Relaxed crystal structures

Lu2MgSe4 (Imma), relaxed in r2SCAN+rVV10:
{"group": "Imma", "cell": {"a": 7.921, "b": 7.957, "c": 10.899}, "sites": [["Mg", "4a", 0, 0, 0], ["Lu", "4b", 0, 0, 0.5], ["Lu", "4d", 0.25, 0.25, 0.75], ["Se", "8h", 0, 0.9955, 0.2471], ["Se", "8i", 0.2488, 0.25, 1.0061]]}

Lu2MgSe4 (I-4m2), relaxed in r2SCAN+rVV10:
{"group": "I-4m2", "cell": {"a": 5.572, "c": 10.967}, "sites": [["Mg", "2c", 0, 0.5, 0.25], ["Lu", "2b", 0, 0, 0.5], ["Lu", "2d", 0, 0.5, 0.75], ["Se", "4e", 0, 0, 0.2483], ["Se", "4f", 0, 0.5, 0.0009]]}

RaSc2Se4 (Pnma), relaxed in r2SCAN+rVV10:
{"group": "Pnma", "cell": {"a": 12.592, "b": 4.014, "c": 14.591}, "sites": [["Ra", "4c", 0.7601, 0.25, 0.6674], ["Sc", "4c", 0.4235, 0.25, 0.0991], ["Sc", "4c", 0.438, 0.25, 0.6065], ["Se", "4c", 0.2053, 0.25, 0.1448], ["Se", "4c", 0.1176, 0.25, 0.4788], ["Se", "4c", 0.5247, 0.25, 0.7834], ["Se", "4c", 0.4208, 0.25, 0.4251]]}

Lu2MgSe4 (P4122), relaxed in r2SCAN+rVV10:
{"group": "P4_122", "cell": {"a": 7.865, "c": 11.173}, "sites": [["Lu", "4a", 0, 0.2587, 0], ["Lu", "4b", 0.5, 0.2601, 0], ["Mg", "4a", 0, 0.7444, 0], ["Se", "8d", 0.246, 0.0009, 0.0033], ["Se", "8d", 0.2473, 0.5046, 0.9966]]}

Lu2MgSe4 (C2/m), relaxed in r2SCAN+rVV10:
{"group": "C2/m", "cell": {"a": 6.802, "b": 11.953, "c": 13.019, "beta": 100.14}, "sites": [["Lu", "4g", 0, 0.3383, 0], ["Lu", "8j", 0.7479, 0.3354, 0.2528], ["Mg", "2d", 0, 0.5, 0.5], ["Mg", "4h", 0, 0.1688, 0.5], ["Se", "4i", 0.3694, 0, 0.1252], ["Se", "8j", 0.3747, 0.3251, 0.1262], ["Se", "4i", 0.135, 0, 0.3835], ["Se", "8j", 0.1216, 0.3279, 0.3793]]}
